Relaxed structures from a DFT study of the aqueous half-reaction [Ru(H2PO4)(H2O)5]²⁺ + e⁻ ⇌ [Ru(H2PO4)(H2O)5]⁺; ligand, in any protonation state: phosphate

They can include metastable forms and fragments. Learned potentials proposed many of the starting structures.

A dissolved species (12 H, 9 O, 1 P and 1 Ru atoms, charge +1, singlet), relaxed in B3LYP-D4 in a continuum of water:
23
pbc="F F F"
Ru 0.597 0.591 0.261
O -1.001 -2.447 -0.725
P -1.938 -1.163 -0.432
O -1.225 -0.438 0.687
O -2.224 -0.41 -1.689
O -3.321 -1.748 0.103
O -0.087 1.231 -1.664
O -0.266 2.367 1.082
O 1.488 -1.167 -0.576
O 2.461 1.62 -0.041
O 1.248 0.026 2.223
H 2.174 -1.557 -0.008
H 2.675 1.786 -0.975
H 0.545 1.04 -2.377
H 0.572 -0.49 2.695
H -0.529 3.005 0.397
H -1.26 -2.969 -1.505
H 2.039 -0.539 2.22
H 2.49 2.495 0.382
H -3.259 -2.264 0.926
H -1.081 2.186 1.581
H 0.804 -1.862 -0.681
H -0.904 0.708 -1.881

A dissolved species (12 H, 9 O, 1 P and 1 Ru atoms, charge +1, singlet), relaxed in B3LYP-D4 in a continuum of water:
23
pbc="F F F"
Ru 0.087 0.846 0.01
O 0.71 -1.094 -0.625
P 0.372 -2.292 0.234
O -1.224 -2.469 0.045
O 0.737 -2.249 1.681
O 1.03 -3.602 -0.393
O 0.438 0.406 2.079
O -0.252 1.306 -2.051
O 2.131 1.456 -0.157
O -1.951 0.23 0.248
O -0.465 2.841 0.595
H -1.164 1.578 -2.248
H 2.273 2.189 -0.779
H -1.326 2.881 1.046
H -2.004 -0.747 0.169
H 1.229 0.852 2.422
H -0.09 0.539 -2.626
H 0.62 -0.567 2.153
H -1.628 -3.144 0.617
H 2.696 0.734 -0.484
H -2.538 0.579 -0.443
H -0.544 3.458 -0.151
H 0.862 -3.731 -1.342

A dissolved species (12 H, 9 O, 1 P and 1 Ru atoms, charge +1, singlet), relaxed in B3LYP-D4 in a continuum of water:
23
pbc="F F F"
Ru 0.553 0.565 0.221
O -1.061 -2.473 -0.758
P -1.997 -1.204 -0.403
O -1.246 -0.491 0.698
O -2.339 -0.432 -1.635
O -3.351 -1.814 0.176
O -0.194 1.199 -1.684
O -0.341 2.314 1.076
O 1.42 -1.188 -0.651
O 2.384 1.611 -0.184
O 1.27 0.008 2.16
H 2.12 -1.584 -0.106
H 2.253 2.444 -0.669
H 0.412 0.994 -2.414
H 0.587 -0.453 2.677
H 0.301 2.905 1.505
H -1.342 -2.978 -1.541
H 2.022 -0.607 2.135
H 2.875 1.861 0.617
H -3.249 -2.347 0.983
H -0.786 2.868 0.413
H 0.732 -1.88 -0.747
H -1.023 0.683 -1.87

A dissolved species (12 H, 9 O, 1 P and 1 Ru atoms, charge +1, singlet), relaxed in B3LYP-D4 in a continuum of water:
23
pbc="F F F"
Ru 0.548 0.585 0.311
O -0.973 -2.516 -0.658
P -1.94 -1.258 -0.337
O -1.233 -0.51 0.765
O -2.266 -0.532 -1.603
O -3.239 -1.875 0.354
O -0.15 1.147 -1.635
O -0.418 2.338 1.073
O 1.481 -1.174 -0.477
O 2.37 1.673 -0.014
O 1.2 0.103 2.291
H 2.15 -1.549 0.118
H 2.767 1.52 -0.887
H 0.485 0.943 -2.34
H 0.625 -0.561 2.707
H 0.1 2.817 1.741
H -1.193 -2.996 -1.476
H 2.094 -0.278 2.33
H 2.256 2.636 0.045
H -3.896 -2.241 -0.263
H -0.614 2.996 0.384
H 0.805 -1.876 -0.592
H -0.959 0.607 -1.836

A dissolved species with 12 outer waters (36 H, 21 O, 1 P and 1 Ru atoms, charge +1, singlet), relaxed in B3LYP-D4 in a continuum of water:
59
pbc="F F F"
Ru 1.323 0.313 0.471
O -0.701 -3.213 -0.117
P -1.229 -1.728 -0.053
O -0.342 -0.957 0.908
O -1.291 -1.117 -1.442
O -2.673 -1.872 0.565
O 0.893 0.357 -1.633
O 0.108 2.064 0.722
O 2.568 -1.432 0.225
O 3.062 1.55 0.165
O 1.816 0.331 2.579
H 3.354 -1.323 0.815
H 3.293 1.668 -0.771
H 1.634 -0.085 -2.118
H 1.237 -0.309 3.078
H 0.698 2.815 0.973
H -1.19 -3.801 -0.782
H 2.738 0.008 2.666
H 2.887 2.459 0.523
H -3.155 -0.976 0.705
H -0.296 2.336 -0.15
H 2.128 -2.253 0.499
H 0.091 -0.22 -1.75
O -2.063 -4.63 -1.856
H -1.532 -5.262 -2.364
H -2.336 -3.936 -2.504
O 1.925 2.777 3.886
H 1.878 1.869 3.504
H 2.702 2.768 4.466
O -2.669 -2.377 -3.382
H -2.119 -1.885 -2.717
H -2.132 -2.4 -4.189
O -3.801 0.425 0.849
H -3.179 0.917 1.443
H -3.625 0.772 -0.058
O -0.039 -1.326 3.542
H 0.253 -2.227 3.746
H -0.296 -1.343 2.585
O 4.425 -0.306 1.828
H 4.364 0.488 1.26
H 5.359 -0.414 2.062
O -2.992 1.007 -1.731
H -2.374 0.242 -1.638
H -3.603 0.719 -2.448
O 3.114 -0.947 -2.467
H 3.03 -1.702 -3.069
H 3.08 -1.329 -1.564
O -4.531 -0.287 -3.658
H -4.501 0.049 -4.566
H -3.926 -1.065 -3.653
O 2.138 3.753 1.395
H 2.254 4.707 1.275
H 2.153 3.571 2.371
O -0.766 2.639 -1.744
H -1.63 2.172 -1.836
H -0.111 1.977 -2.039
O -1.963 1.638 2.484
H -2.235 2.503 2.825
H -1.2 1.827 1.886
